Relaxed structures from a DFT study of a Si vacancy near the interface of pseudomorphic Si0.75Ge0.25 on Si(001)

They can include metastable forms and reference structures, such as a clean host or a free molecule. Learned potentials proposed many of the starting structures, and made any amorphous part.

A periodic cell (Ge30Si209, charge -2), relaxed in r2SCAN:
239
Lattice="12.174 0 0 0 12.174 0 0 0 32.9198" pbc="T T T"
Si 7.918 0.59 0.681
Si 11.57 1.843 0.684
Si 3.043 3.022 0.7
Si 6.684 4.277 0.68
Ge 10.348 5.464 0.705
Si 1.831 6.673 0.698
Si 5.47 7.914 0.696
Ge 9.123 9.126 0.707
Ge 0.63 10.3 0.683
Si 4.271 11.555 0.708
Ge 0.015 0.018 2.086
Si 3.661 1.209 2.078
Ge 7.312 2.437 2.08
Si 10.973 3.626 2.102
Si 2.41 4.843 2.057
Si 6.108 6.101 2.051
Si 9.753 7.302 2.115
Si 1.232 8.473 2.103
Si 4.858 9.73 2.084
Si 8.475 10.972 2.086
Ge 4.249 5.499 3.441
Si 7.911 6.712 3.439
Si 1.863 0.612 3.471
Si 5.469 1.799 3.464
Si 9.163 3.032 3.478
Si 0.604 4.276 3.461
Si 11.58 7.897 3.478
Si 3.038 9.137 3.468
Si 6.669 10.354 3.463
Ge 10.306 11.571 3.5
Si 6.086 0.008 4.848
Si 3.612 7.324 4.849
Si 7.295 8.522 4.798
Si 10.972 9.715 4.837
Si 2.464 10.978 4.833
Si 9.717 1.25 4.901
Ge 1.208 2.439 4.877
Ge 4.868 3.631 4.884
Ge 8.531 4.883 4.859
Si 0.004 6.082 4.862
Si 7.882 0.654 6.237
Si 1.819 6.696 6.236
Ge 5.477 7.9 6.219
Ge 9.131 9.096 6.217
Ge 0.615 10.382 6.237
Si 4.257 11.628 6.215
Si 11.528 1.841 6.283
Si 3.027 3.062 6.296
Si 6.703 4.266 6.274
Si 10.378 5.479 6.262
Si 3.65 1.241 7.638
Si 7.296 2.456 7.64
Si 2.424 4.893 7.639
Si 6.077 6.07 7.641
Si 9.719 7.265 7.635
Si 1.205 8.514 7.599
Ge 4.88 9.804 7.621
Ge 8.534 10.994 7.635
Si 12.167 0.046 7.661
Si 10.949 3.669 7.657
Si 1.823 0.656 9.013
Si 5.467 1.878 9.006
Si 9.114 3.059 9.023
Si 0.604 4.291 9.02
Si 4.255 5.469 9.008
Si 7.899 6.674 8.996
Ge 11.549 7.94 9.022
Ge 2.999 9.167 9.021
Si 6.705 10.383 9.03
Si 10.368 11.605 9.05
Ge 6.113 0.059 10.412
Si 9.724 1.247 10.401
Si 1.24 2.484 10.387
Si 4.855 3.674 10.409
Si 8.473 4.875 10.388
Si 0.016 6.102 10.408
Ge 3.651 7.293 10.432
Ge 7.309 8.529 10.404
Si 10.945 9.789 10.435
Si 2.369 11.013 10.396
Si 7.944 0.678 11.832
Ge 11.579 1.841 11.787
Si 3.027 3.099 11.79
Si 6.667 4.296 11.792
Ge 10.31 5.545 11.766
Si 1.796 6.709 11.82
Si 5.49 7.903 11.822
Si 9.13 9.195 11.809
Si 0.598 10.376 11.797
Ge 4.208 11.61 11.789
Si 3.599 1.281 13.168
Si 7.319 2.513 13.183
Ge 10.948 3.71 13.226
Si 2.426 4.91 13.193
Si 6.065 6.099 13.208
Si 9.69 7.374 13.176
Si 1.222 8.557 13.158
Ge 4.866 9.741 13.207
Si 8.523 11.012 13.187
Si -0.001 12.171 13.195
Si 1.82 0.619 14.546
Ge 5.455 1.876 14.555
Si 9.091 3.152 14.61
Si 0.628 4.328 14.586
Si 4.219 5.538 14.594
Si 7.892 6.736 14.557
Ge 11.539 7.989 14.557
Si 3.006 9.141 14.581
Si 6.716 10.393 14.572
Si 10.346 11.597 14.56
Si 6.072 0.019 15.94
Ge 9.716 1.276 15.947
Ge 1.217 2.466 15.946
Si 7.296 8.555 15.917
Si 2.421 10.981 15.918
Si 4.85 3.725 15.958
Si 8.535 4.985 16.004
Ge 12.168 6.141 16.019
Si 3.58 7.353 15.999
Si 10.932 9.814 15.975
Si 7.869 0.625 17.319
Si 3.046 3.115 17.343
Si 6.688 4.308 17.302
Si 5.468 7.946 17.28
Si 9.1 9.145 17.306
Si 0.617 10.403 17.309
Si 4.243 11.588 17.289
Si 11.55 1.903 17.355
Si 10.318 5.644 17.459
Si 1.76 6.851 17.463
Si 8.532 10.98 18.647
Si 12.143 0.041 18.656
Si 3.64 1.248 18.66
Si 7.297 2.464 18.656
Si 10.938 3.738 18.701
Si 2.387 4.944 18.702
Si 6.067 6.118 18.657
Si 4.874 9.761 18.651
Si 9.811 7.54 18.887
Si 1.021 8.679 18.879
Si 1.804 0.65 20.014
Si 5.48 1.827 20.015
Si 9.15 2.971 20.028
Si 4.247 5.507 20.027
Si 7.909 6.692 19.997
Si 3.036 9.176 19.991
Si 6.718 10.325 20.006
Si 10.446 11.273 19.992
Si 0.542 4.441 20.083
Si 11.255 8.837 20.694
Si 9.798 1.045 21.298
Si 1.186 2.512 21.353
Si 4.867 3.659 21.367
Si 8.541 4.841 21.36
Si 12.069 6.385 21.387
Si 3.619 7.333 21.373
Si 7.306 8.486 21.387
Si 2.436 10.975 21.377
Si 6.106 12.155 21.356
Si 9.325 8.989 22.496
Si 0.534 10.128 22.488
Si 7.966 0.539 22.69
Si 11.57 1.75 22.688
Si 3.039 3.032 22.718
Si 6.713 4.233 22.715
Si 10.374 5.443 22.726
Si 1.804 6.674 22.734
Si 5.467 7.895 22.72
Si 4.278 11.554 22.714
Si 8.621 10.816 23.939
Si 0.004 12.009 23.93
Si 7.331 2.378 24.048
Si 3.657 1.194 24.066
Si 10.959 3.586 24.051
Si 2.44 4.849 24.076
Si 6.09 6.061 24.075
Si 9.725 7.265 24.059
Si 1.243 8.517 24.062
Si 4.881 9.721 24.077
Si 1.801 0.524 25.357
Si 5.497 1.789 25.415
Si 9.14 2.999 25.424
Si 0.607 4.215 25.416
Si 4.269 5.445 25.435
Si 7.921 6.663 25.436
Si 11.573 7.878 25.402
Si 3.056 9.108 25.436
Si 6.768 10.295 25.363
Si 10.371 11.502 25.365
Si 1.216 2.367 26.746
Si 6.126 12.12 26.747
Si 9.756 1.155 26.755
Si 4.887 3.613 26.784
Si 8.525 4.827 26.786
Si 0.002 6.054 26.774
Si 3.663 7.278 26.789
Si 7.315 8.492 26.784
Si 10.969 9.701 26.77
Si 2.445 10.933 26.782
Si 7.928 0.571 28.132
Si 11.572 1.786 28.131
Si 3.045 2.995 28.121
Si 10.352 5.445 28.143
Si 1.83 6.665 28.14
Si 5.489 7.887 28.146
Si 9.143 9.106 28.143
Si 0.617 10.319 28.139
Si 4.286 11.537 28.126
Si 6.702 4.225 28.155
Si 3.671 1.189 29.501
Si 7.314 2.395 29.508
Si 10.964 3.618 29.505
Si 2.441 4.832 29.491
Si 6.089 6.059 29.509
Si 9.741 7.274 29.503
Si 1.226 8.496 29.505
Si 4.878 9.713 29.502
Si 8.53 10.931 29.511
Si 0.012 12.146 29.505
Si 1.84 0.586 30.868
Si 5.484 1.805 30.881
Si 9.134 3.015 30.873
Si 0.621 4.238 30.866
Si 4.258 5.454 30.872
Si 7.91 6.677 30.869
Si 11.568 7.887 30.861
Si 3.056 9.106 30.87
Si 6.697 10.331 30.872
Si 10.357 11.553 30.87
Si 9.749 1.2 32.249
Si 1.229 2.417 32.237
Si 4.865 3.635 32.247
Si 8.503 4.847 32.224
Si 0.025 6.075 32.228
Si 3.652 7.283 32.248
Si 7.279 8.498 32.231
Si 10.957 9.717 32.209
Si 2.477 10.942 32.227
Si 6.091 12.153 32.248

A periodic cell (Ge30Si209, charge -1, net moment 1 μB), relaxed in r2SCAN:
239
Lattice="12.174 0 0 0 12.174 0 0 0 32.9198" pbc="T T T"
Si 7.908 0.607 0.679
Si 11.555 1.862 0.685
Si 3.033 3.038 0.705
Si 6.676 4.293 0.682
Ge 10.339 5.482 0.709
Si 1.826 6.691 0.704
Si 5.467 7.935 0.696
Ge 9.117 9.143 0.704
Ge 0.622 10.318 0.684
Si 4.263 11.572 0.707
Ge 0.008 0.032 2.085
Si 3.656 1.22 2.079
Ge 7.307 2.449 2.081
Si 10.965 3.638 2.105
Si 2.405 4.855 2.061
Si 6.104 6.115 2.051
Si 9.748 7.315 2.116
Si 1.227 8.486 2.105
Si 4.854 9.744 2.084
Si 8.469 10.984 2.084
Ge 4.25 5.495 3.441
Si 7.911 6.709 3.44
Si 1.863 0.608 3.469
Si 5.469 1.796 3.464
Si 9.162 3.027 3.48
Si 0.604 4.273 3.463
Si 11.58 7.893 3.478
Si 3.04 9.133 3.468
Si 6.67 10.351 3.463
Ge 10.305 11.566 3.498
Si 6.09 -0.001 4.846
Si 3.614 7.315 4.849
Si 7.296 8.512 4.799
Si 10.974 9.706 4.835
Si 2.467 10.97 4.831
Si 9.723 1.24 4.901
Ge 1.214 2.431 4.877
Ge 4.872 3.623 4.884
Ge 8.534 4.875 4.861
Si 0.007 6.074 4.864
Si 7.893 0.63 6.234
Si 1.827 6.67 6.237
Ge 5.483 7.872 6.219
Ge 9.139 9.07 6.213
Ge 0.624 10.355 6.233
Si 4.266 11.604 6.213
Si 11.542 1.813 6.282
Si 3.037 3.037 6.297
Si 6.713 4.242 6.276
Si 10.387 5.453 6.263
Si 3.665 1.211 7.638
Si 7.312 2.426 7.638
Si 2.435 4.863 7.642
Si 6.085 6.038 7.644
Si 9.728 7.237 7.633
Si 1.215 8.486 7.598
Ge 4.888 9.773 7.617
Ge 8.545 10.964 7.629
Si 0.01 0.013 7.66
Si 10.967 3.636 7.654
Si 1.847 0.606 9.014
Si 5.489 1.833 9.004
Si 9.138 3.009 9.017
Si 0.624 4.242 9.025
Si 4.269 5.422 9.015
Si 7.913 6.632 8.994
Ge 11.564 7.894 9.02
Ge 3.014 9.123 9.02
Si 6.72 10.337 9.02
Si 10.386 11.555 9.041
Ge 6.133 0.005 10.405
Si 9.747 1.188 10.394
Si 1.263 2.424 10.389
Si 4.873 3.617 10.414
Si 8.499 4.823 10.373
Si 0.035 6.053 10.406
Ge 3.668 7.248 10.433
Ge 7.326 8.485 10.399
Si 10.964 9.741 10.431
Si 2.396 10.961 10.405
Si 7.972 0.595 11.82
Ge 11.604 1.761 11.782
Si 3.055 3.011 11.8
Si 6.705 4.229 11.775
Ge 10.333 5.481 11.761
Si 1.819 6.643 11.819
Si 5.511 7.851 11.819
Si 9.153 9.133 11.804
Si 0.62 10.312 11.795
Ge 4.247 11.545 11.8
Si 3.618 1.189 13.2
Si 7.339 2.425 13.151
Ge 10.971 3.63 13.204
Si 2.458 4.83 13.178
Si 6.114 6.037 13.177
Si 9.719 7.311 13.169
Si 1.25 8.494 13.154
Ge 4.914 9.681 13.229
Si 8.555 10.936 13.195
Si 0.022 12.092 13.206
Si 4.284 5.448 14.542
Si 1.832 0.501 14.584
Ge 5.499 1.793 14.552
Si 9.111 3.04 14.569
Si 0.659 4.223 14.559
Si 7.924 6.675 14.553
Ge 11.572 7.907 14.551
Si 3.036 9.078 14.576
Si 6.777 10.309 14.611
Si 10.377 11.5 14.578
Ge 9.735 1.185 15.941
Ge 1.237 2.371 15.95
Si 4.889 3.65 15.937
Si 8.53 4.866 15.93
Si 3.683 7.269 15.912
Ge 0.043 6.038 15.973
Si 7.385 8.472 15.983
Si 10.975 9.711 16.002
Si 2.411 10.853 15.992
Si 6.106 12.117 15.955
Si 7.907 0.546 17.34
Si 3.091 3.023 17.31
Si 6.714 4.247 17.295
Si 10.339 5.43 17.332
Si 1.906 6.691 17.326
Si 5.503 7.897 17.277
Si 4.261 11.527 17.29
Si 11.573 1.766 17.355
Si 9.225 9.014 17.414
Si 0.612 10.19 17.429
Si 2.448 4.845 18.649
Si 6.094 6.078 18.645
Si 4.881 9.718 18.648
Si 3.665 1.192 18.654
Si 7.32 2.412 18.661
Si 10.98 3.625 18.676
Si 8.557 10.889 18.689
Si 0.008 12.094 18.692
Si 9.898 7.183 18.853
Si 1.149 8.298 18.87
Si 1.805 0.678 20.014
Si 5.481 1.824 20.015
Si 9.149 3.005 20.026
Si 0.544 4.535 19.996
Si 4.26 5.495 20.008
Si 7.919 6.663 20.013
Si 3.04 9.144 19.993
Si 6.7 10.321 20.02
Si 10.399 11.395 20.068
Si 11.871 6.994 20.69
Si 1.164 2.594 21.308
Si 9.762 1.14 21.361
Si 4.862 3.667 21.361
Si 8.524 4.855 21.383
Si 3.646 7.338 21.364
Si 7.311 8.501 21.379
Si 11.021 9.458 21.384
Si 2.412 10.989 21.357
Si 6.088 12.167 21.366
Si 10.422 5.703 22.502
Si 1.666 6.814 22.522
Si 7.91 0.617 22.721
Si 11.556 1.895 22.689
Si 3.001 3.099 22.692
Si 6.683 4.271 22.724
Si 5.471 7.925 22.73
Si 9.127 9.145 22.744
Si 0.577 10.37 22.712
Si 4.241 11.59 22.713
Si 10.953 3.811 23.936
Si 12.159 0.055 24.049
Si 2.339 4.98 23.954
Si 3.626 1.262 24.053
Si 7.298 2.453 24.073
Si 6.068 6.1 24.082
Si 9.702 7.306 24.073
Si 1.204 8.553 24.054
Si 4.854 9.762 24.075
Si 8.508 10.978 24.084
Si 1.809 0.641 25.42
Si 5.457 1.854 25.42
Si 9.152 3.124 25.362
Si 0.579 4.316 25.374
Si 4.189 5.523 25.372
Si 7.891 6.711 25.446
Si 11.542 7.941 25.412
Si 3.027 9.15 25.428
Si 6.679 10.372 25.439
Si 10.342 11.607 25.423
Si 6.064 0.03 26.788
Si 9.738 1.284 26.753
Si 1.195 2.486 26.756
Si 4.824 3.694 26.752
Si 8.504 4.886 26.789
Si 12.156 6.118 26.777
Si 3.634 7.327 26.784
Si 7.288 8.543 26.796
Si 10.947 9.77 26.78
Si 2.418 10.986 26.781
Si 7.905 0.653 28.124
Si 11.557 1.865 28.136
Si 3.021 3.073 28.134
Si 6.661 4.281 28.13
Si 10.334 5.498 28.146
Si 1.809 6.718 28.146
Si 5.462 7.928 28.149
Si 9.121 9.159 28.147
Si 0.598 10.373 28.147
Si 4.242 11.588 28.152
Si 12.166 0.031 29.5
Si 3.632 1.247 29.508
Si 7.276 2.458 29.503
Si 10.945 3.678 29.518
Si 2.423 4.894 29.509
Si 6.068 6.101 29.509
Si 9.724 7.325 29.506
Si 1.209 8.546 29.511
Si 4.857 9.755 29.506
Si 8.512 10.995 29.498
Si 1.815 0.628 30.877
Si 5.46 1.842 30.881
Si 9.109 3.059 30.869
Si 0.606 4.28 30.878
Si 4.246 5.493 30.883
Si 7.895 6.711 30.867
Si 11.555 7.924 30.865
Si 3.042 9.14 30.877
Si 6.685 10.371 30.864
Si 10.342 11.595 30.864
Si 6.076 0.011 32.244
Si 9.73 1.236 32.244
Si 1.211 2.452 32.246
Si 8.489 4.881 32.227
Si 0.012 6.112 32.237
Si 7.27 8.533 32.225
Si 10.945 9.754 32.207
Si 2.462 10.976 32.229
Si 4.849 3.666 32.253
Si 3.643 7.317 32.256

A periodic cell (Ge30Si209, charge -1, net moment 1 μB), relaxed in r2SCAN:
239
Lattice="12.174 0 0 0 12.174 0 0 0 32.9198" pbc="T T T"
Si 7.914 0.598 0.689
Si 11.562 1.854 0.694
Si 3.036 3.033 0.712
Si 6.679 4.286 0.691
Ge 10.343 5.475 0.713
Si 1.828 6.686 0.708
Si 5.468 7.925 0.706
Ge 9.12 9.134 0.712
Ge 0.627 10.309 0.69
Si 4.267 11.565 0.716
Ge 0.013 0.025 2.089
Si 3.658 1.216 2.083
Ge 7.31 2.443 2.085
Si 10.968 3.634 2.107
Si 2.406 4.852 2.063
Si 6.105 6.108 2.057
Si 9.75 7.309 2.12
Si 1.229 8.481 2.109
Si 4.857 9.738 2.089
Si 8.473 10.977 2.089
Ge 4.248 5.498 3.442
Si 7.911 6.71 3.44
Si 1.863 0.61 3.471
Si 5.469 1.798 3.464
Si 9.162 3.03 3.48
Si 0.602 4.276 3.463
Si 11.58 7.895 3.479
Si 3.04 9.136 3.469
Si 6.671 10.352 3.464
Ge 10.307 11.567 3.499
Si 6.089 0.003 4.843
Si 3.613 7.321 4.845
Si 7.296 8.516 4.795
Si 10.973 9.71 4.835
Si 2.466 10.974 4.829
Si 9.722 1.243 4.897
Ge 1.21 2.436 4.873
Ge 4.87 3.627 4.879
Ge 8.533 4.879 4.857
Si 0.006 6.079 4.861
Si 7.889 0.639 6.227
Si 1.825 6.686 6.231
Ge 5.481 7.886 6.212
Ge 9.135 9.079 6.209
Ge 0.62 10.367 6.229
Si 4.263 11.615 6.206
Si 11.536 1.826 6.276
Si 3.031 3.051 6.287
Si 6.707 4.254 6.267
Si 10.383 5.466 6.257
Si 0.001 0.028 7.649
Si 3.657 1.226 7.623
Si 7.306 2.44 7.623
Si 10.96 3.652 7.645
Si 2.433 4.881 7.63
Si 6.082 6.053 7.631
Si 9.724 7.249 7.627
Si 1.211 8.5 7.593
Ge 4.884 9.787 7.608
Ge 8.537 10.974 7.62
Si 1.838 0.629 8.996
Si 5.479 1.855 8.983
Si 9.126 3.033 9.002
Si 0.617 4.269 9.006
Si 4.266 5.446 8.999
Si 7.905 6.65 8.984
Ge 11.557 7.916 9.011
Ge 3.01 9.145 9.01
Si 6.711 10.358 9.012
Si 10.375 11.573 9.028
Ge 6.115 0.033 10.386
Si 9.729 1.211 10.37
Si 1.26 2.456 10.361
Si 4.875 3.642 10.389
Si 8.486 4.844 10.365
Si 0.027 6.076 10.393
Ge 3.664 7.27 10.419
Ge 7.315 8.505 10.386
Si 10.955 9.763 10.419
Si 2.386 10.988 10.386
Ge 11.592 1.798 11.734
Ge 10.32 5.51 11.744
Si 7.945 0.642 11.796
Si 3.056 3.045 11.764
Si 6.69 4.257 11.77
Si 1.813 6.67 11.8
Si 5.502 7.875 11.81
Si 9.137 9.164 11.786
Si 0.613 10.343 11.776
Ge 4.228 11.58 11.782
Si 2.461 4.854 13.147
Si 9.7 7.342 13.149
Si 1.243 8.522 13.132
Si 3.615 1.239 13.173
Si 7.326 2.462 13.156
Ge 10.953 3.648 13.171
Si 6.096 6.064 13.177
Ge 4.891 9.712 13.204
Si 8.52 10.983 13.152
Si 0.017 12.147 13.156
Si 1.824 0.563 14.537
Si 0.659 4.222 14.496
Si 4.261 5.475 14.546
Si 7.909 6.711 14.545
Ge 11.557 7.947 14.516
Si 10.346 11.593 14.491
Ge 5.479 1.833 14.557
Si 9.104 3.092 14.564
Si 3.024 9.1 14.566
Si 6.744 10.36 14.576
Ge 9.72 1.232 15.927
Ge 1.232 2.409 15.935
Si 8.546 4.923 15.94
Ge 0.042 6.031 15.879
Si 3.656 7.293 15.929
Si 7.33 8.525 15.937
Si 10.928 9.814 15.877
Si 2.41 10.92 15.922
Si 4.883 3.693 15.953
Si 6.079 12.144 15.953
Si 7.883 0.59 17.325
Si 11.558 1.829 17.342
Si 3.075 3.063 17.321
Si 6.729 4.297 17.3
Si 10.388 5.521 17.316
Si 1.827 6.702 17.301
Si 5.487 7.919 17.289
Si 9.182 9.133 17.288
Si 0.558 10.323 17.279
Si 4.226 11.538 17.291
Si 0.79 8.371 18.616
Si 3.642 1.206 18.654
Si 7.315 2.449 18.657
Si 10.988 3.687 18.672
Si 2.466 4.898 18.673
Si 6.233 6.151 18.67
Si 10.206 7.481 18.658
Si 4.724 9.684 18.663
Si 8.492 10.924 18.665
Si 12.131 12.139 18.666
Si 1.793 0.612 20.008
Si 5.478 1.826 20.008
Si 9.157 3.04 20.017
Si 4.336 5.52 20.005
Si 8.184 6.792 19.979
Si 2.774 9.044 19.973
Si 6.621 10.305 20
Si 0.605 4.38 20.059
Si 10.344 11.441 20.059
Si 12.116 6.299 21.325
Si 10.988 9.502 21.312
Si 9.748 1.173 21.353
Si 1.2 2.475 21.352
Si 4.88 3.666 21.361
Si 8.576 4.901 21.356
Si 3.605 7.31 21.358
Si 7.338 8.518 21.364
Si 2.369 10.927 21.353
Si 6.073 12.158 21.358
Si 7.91 0.597 22.715
Si 11.561 1.824 22.72
Si 3.038 3.053 22.713
Si 6.72 4.282 22.7
Si 10.396 5.5 22.723
Si 1.789 6.683 22.727
Si 5.471 7.913 22.688
Si 9.154 9.148 22.733
Si 0.541 10.316 22.709
Si 4.229 11.543 22.695
Si 3.639 1.21 24.059
Si 7.309 2.44 24.061
Si 10.956 3.655 24.081
Si 2.425 4.869 24.086
Si 6.075 6.092 24.069
Si 9.726 7.303 24.087
Si 1.218 8.524 24.084
Si 4.871 9.735 24.067
Si 8.519 10.958 24.094
Si 12.163 12.163 24.075
Si 1.817 0.607 25.433
Si 5.473 1.824 25.417
Si 9.129 3.041 25.438
Si 0.605 4.254 25.448
Si 4.256 5.473 25.437
Si 7.902 6.695 25.441
Si 11.56 7.913 25.442
Si 3.045 9.131 25.437
Si 6.688 10.351 25.441
Si 10.343 11.573 25.45
Si 6.077 0.005 26.797
Si 9.733 1.221 26.812
Si 1.216 2.431 26.806
Si 4.868 3.645 26.793
Si 8.509 4.864 26.8
Si 12.168 6.086 26.805
Si 3.651 7.303 26.797
Si 7.297 8.522 26.801
Si 10.954 9.74 26.804
Si 2.437 10.96 26.797
Si 7.902 0.608 28.164
Si 11.564 1.829 28.17
Si 3.045 3.043 28.162
Si 6.688 4.251 28.164
Si 10.338 5.473 28.161
Si 1.825 6.697 28.16
Si 5.474 7.909 28.16
Si 9.125 9.132 28.163
Si 0.611 10.349 28.159
Si 4.255 11.572 28.165
Si 0.003 0 29.524
Si 3.649 1.222 29.532
Si 7.295 2.429 29.532
Si 10.953 3.654 29.534
Si 2.437 4.872 29.522
Si 6.076 6.081 29.522
Si 9.729 7.3 29.52
Si 1.22 8.525 29.523
Si 4.869 9.737 29.517
Si 8.515 10.958 29.527
Si 1.825 0.61 30.892
Si 5.472 1.826 30.902
Si 9.123 3.038 30.891
Si 0.614 4.265 30.887
Si 4.254 5.479 30.895
Si 7.9 6.694 30.88
Si 11.561 7.908 30.872
Si 3.051 9.127 30.885
Si 6.688 10.348 30.886
Si 10.348 11.572 30.881
Si 8.494 4.866 32.237
Si 0.018 6.098 32.243
Si 7.273 8.514 32.24
Si 10.951 9.734 32.218
Si 2.471 10.961 32.24
Si 9.741 1.217 32.258
Si 1.217 2.439 32.254
Si 4.855 3.654 32.264
Si 3.649 7.305 32.264
Si 6.085 12.17 32.259

A periodic cell (Ge30Si209, charge -1, net moment 1 μB), relaxed in r2SCAN:
239
Lattice="12.174 0 0 0 12.174 0 0 0 32.9198" pbc="T T T"
Si 7.914 0.592 0.687
Si 11.563 1.848 0.692
Si 3.037 3.026 0.71
Si 6.679 4.28 0.689
Ge 10.343 5.469 0.714
Si 1.829 6.678 0.709
Si 5.469 7.919 0.707
Ge 9.121 9.129 0.713
Ge 0.628 10.304 0.691
Si 4.269 11.559 0.714
Ge 0.013 0.02 2.09
Si 3.66 1.21 2.083
Ge 7.31 2.438 2.085
Si 10.969 3.628 2.107
Si 2.408 4.845 2.064
Si 6.106 6.102 2.058
Si 9.751 7.304 2.121
Si 1.231 8.475 2.11
Si 4.858 9.733 2.09
Si 8.474 10.973 2.09
Ge 4.25 5.492 3.444
Si 7.912 6.705 3.442
Si 1.864 0.605 3.472
Si 5.47 1.793 3.466
Si 9.163 3.025 3.481
Si 0.604 4.27 3.465
Si 11.581 7.89 3.48
Si 3.041 9.131 3.471
Si 6.672 10.348 3.466
Ge 10.308 11.563 3.501
Si 3.614 7.314 4.848
Si 7.297 8.512 4.798
Si 10.975 9.705 4.836
Si 2.467 10.969 4.832
Si 6.09 12.172 4.847
Si 9.722 1.239 4.9
Ge 1.212 2.43 4.876
Ge 4.871 3.622 4.884
Ge 8.534 4.874 4.86
Si 0.006 6.073 4.863
Si 7.89 0.636 6.232
Si 1.824 6.679 6.234
Ge 5.482 7.88 6.215
Ge 9.137 9.077 6.212
Ge 0.621 10.363 6.232
Si 4.263 11.61 6.211
Si 11.537 1.821 6.279
Si 3.033 3.045 6.293
Si 6.709 4.249 6.272
Si 10.384 5.461 6.261
Si 3.659 1.221 7.631
Si 7.306 2.436 7.632
Si 10.961 3.647 7.649
Si 2.432 4.874 7.635
Si 6.084 6.05 7.637
Si 9.725 7.246 7.63
Si 1.212 8.495 7.595
Ge 4.884 9.782 7.612
Ge 8.541 10.972 7.626
Si 0.002 0.024 7.654
Si 1.837 0.626 9.003
Si 5.48 1.85 8.994
Si 9.129 3.028 9.01
Si 0.616 4.262 9.015
Si 4.265 5.442 9.002
Si 7.908 6.647 8.989
Ge 11.558 7.912 9.016
Ge 3.009 9.14 9.014
Si 6.713 10.352 9.015
Si 10.378 11.572 9.037
Ge 6.12 0.024 10.393
Si 9.736 1.21 10.384
Si 1.256 2.449 10.375
Si 4.87 3.642 10.397
Si 8.491 4.842 10.37
Si 0.029 6.073 10.399
Ge 3.663 7.266 10.423
Ge 7.319 8.502 10.393
Si 10.957 9.76 10.426
Si 2.383 10.983 10.39
Si 7.955 0.626 11.805
Ge 11.594 1.795 11.764
Si 3.048 3.051 11.776
Si 6.692 4.254 11.769
Ge 10.325 5.506 11.752
Si 1.813 6.67 11.808
Si 5.503 7.872 11.81
Si 9.142 9.159 11.797
Si 0.611 10.34 11.786
Ge 4.226 11.576 11.782
Si 7.325 2.452 13.147
Si 1.242 8.522 13.143
Si 3.614 1.238 13.169
Ge 10.961 3.657 13.195
Si 2.45 4.861 13.167
Si 6.101 6.06 13.175
Si 9.705 7.336 13.159
Ge 4.887 9.709 13.202
Si 8.537 10.972 13.176
Si 0.014 12.133 13.184
Si 1.83 0.573 14.543
Ge 5.478 1.831 14.547
Si 0.651 4.258 14.544
Si 4.268 5.476 14.543
Si 7.913 6.699 14.546
Ge 11.56 7.941 14.532
Si 10.361 11.557 14.546
Si 9.098 3.07 14.558
Si 3.024 9.103 14.569
Si 6.74 10.353 14.573
Ge 9.734 1.23 15.941
Ge 1.231 2.419 15.944
Si 4.868 3.681 15.945
Si 8.524 4.888 15.929
Si 3.66 7.291 15.924
Si 7.33 8.518 15.929
Si 10.953 9.767 15.948
Si 2.431 10.936 15.924
Si 6.09 12.151 15.94
Ge 0.024 6.07 15.956
Si 7.889 0.59 17.32
Si 3.066 3.069 17.331
Si 6.703 4.273 17.29
Si 10.332 5.462 17.324
Si 1.871 6.702 17.332
Si 5.49 7.915 17.277
Si 9.152 9.107 17.314
Si 0.611 10.343 17.308
Si 4.254 11.556 17.287
Si 11.566 1.853 17.36
Si 4.867 9.733 18.649
Si 3.658 1.217 18.655
Si 7.309 2.44 18.656
Si 11.001 3.695 18.728
Si 2.407 4.874 18.711
Si 6.096 6.095 18.654
Si 9.801 7.295 18.703
Si 1.2 8.506 18.688
Si 8.527 10.937 18.664
Si 0.004 12.172 18.669
Si 1.822 0.64 20.022
Si 5.483 1.828 20.017
Si 9.142 3.037 20.016
Si 4.265 5.489 20.014
Si 7.93 6.694 20.008
Si 3.042 9.129 20.012
Si 6.694 10.334 20.015
Si 10.36 11.527 20.024
Si 0.574 4.46 20.149
Si 11.651 7.748 20.117
Si 1.199 2.506 21.347
Si 10.982 9.662 21.348
Si 9.747 1.199 21.37
Si 4.865 3.656 21.372
Si 8.538 4.868 21.372
Si 3.597 7.289 21.381
Si 7.296 8.506 21.375
Si 2.429 10.965 21.366
Si 6.089 12.168 21.369
Si 1.657 6.632 22.564
Si 7.918 0.597 22.728
Si 11.577 1.826 22.718
Si 3.03 3.05 22.725
Si 6.7 4.257 22.724
Si 10.364 5.473 22.713
Si 5.451 7.899 22.718
Si 9.138 9.116 22.719
Si 0.603 10.329 22.722
Si 4.257 11.563 22.725
Si 2.395 4.909 24.024
Si 1.21 8.457 24.019
Si 3.648 1.22 24.078
Si 7.307 2.429 24.082
Si 10.961 3.655 24.07
Si 6.078 6.081 24.081
Si 9.747 7.285 24.07
Si 4.86 9.728 24.079
Si 8.524 10.941 24.082
Si 0.001 12.165 24.073
Si 1.823 0.602 25.438
Si 5.475 1.821 25.439
Si 9.135 3.037 25.438
Si 0.614 4.26 25.428
Si 4.232 5.474 25.413
Si 7.912 6.687 25.435
Si 11.57 7.905 25.426
Si 3.018 9.105 25.41
Si 6.691 10.336 25.438
Si 10.35 11.559 25.441
Si 9.738 1.21 26.805
Si 1.216 2.434 26.795
Si 4.857 3.653 26.787
Si 8.517 4.86 26.798
Si 12.169 6.08 26.795
Si 3.644 7.297 26.785
Si 7.303 8.512 26.8
Si 10.96 9.727 26.795
Si 2.429 10.939 26.785
Si 6.082 12.165 26.798
Si 7.907 0.6 28.162
Si 11.567 1.824 28.163
Si 3.043 3.038 28.159
Si 6.685 4.252 28.155
Si 10.344 5.468 28.159
Si 1.823 6.69 28.155
Si 5.471 7.901 28.151
Si 9.131 9.125 28.159
Si 0.61 10.341 28.157
Si 4.252 11.554 28.155
Si 3.65 1.211 29.522
Si 7.295 2.426 29.523
Si 10.954 3.647 29.53
Si 2.435 4.866 29.52
Si 6.076 6.077 29.518
Si 9.732 7.294 29.519
Si 1.22 8.516 29.521
Si 4.869 9.727 29.514
Si 8.52 10.95 29.524
Si 0.005 12.168 29.519
Si 1.827 0.602 30.888
Si 5.471 1.819 30.894
Si 9.122 3.033 30.886
Si 0.614 4.258 30.886
Si 4.254 5.473 30.892
Si 7.9 6.69 30.877
Si 11.563 7.901 30.873
Si 3.052 9.118 30.884
Si 6.689 10.341 30.882
Si 10.351 11.567 30.88
Si 8.494 4.86 32.235
Si 0.018 6.091 32.244
Si 7.274 8.508 32.24
Si 10.953 9.729 32.218
Si 2.472 10.954 32.238
Si 9.741 1.212 32.256
Si 1.219 2.431 32.252
Si 4.856 3.646 32.26
Si 3.649 7.297 32.264
Si 6.086 12.164 32.255
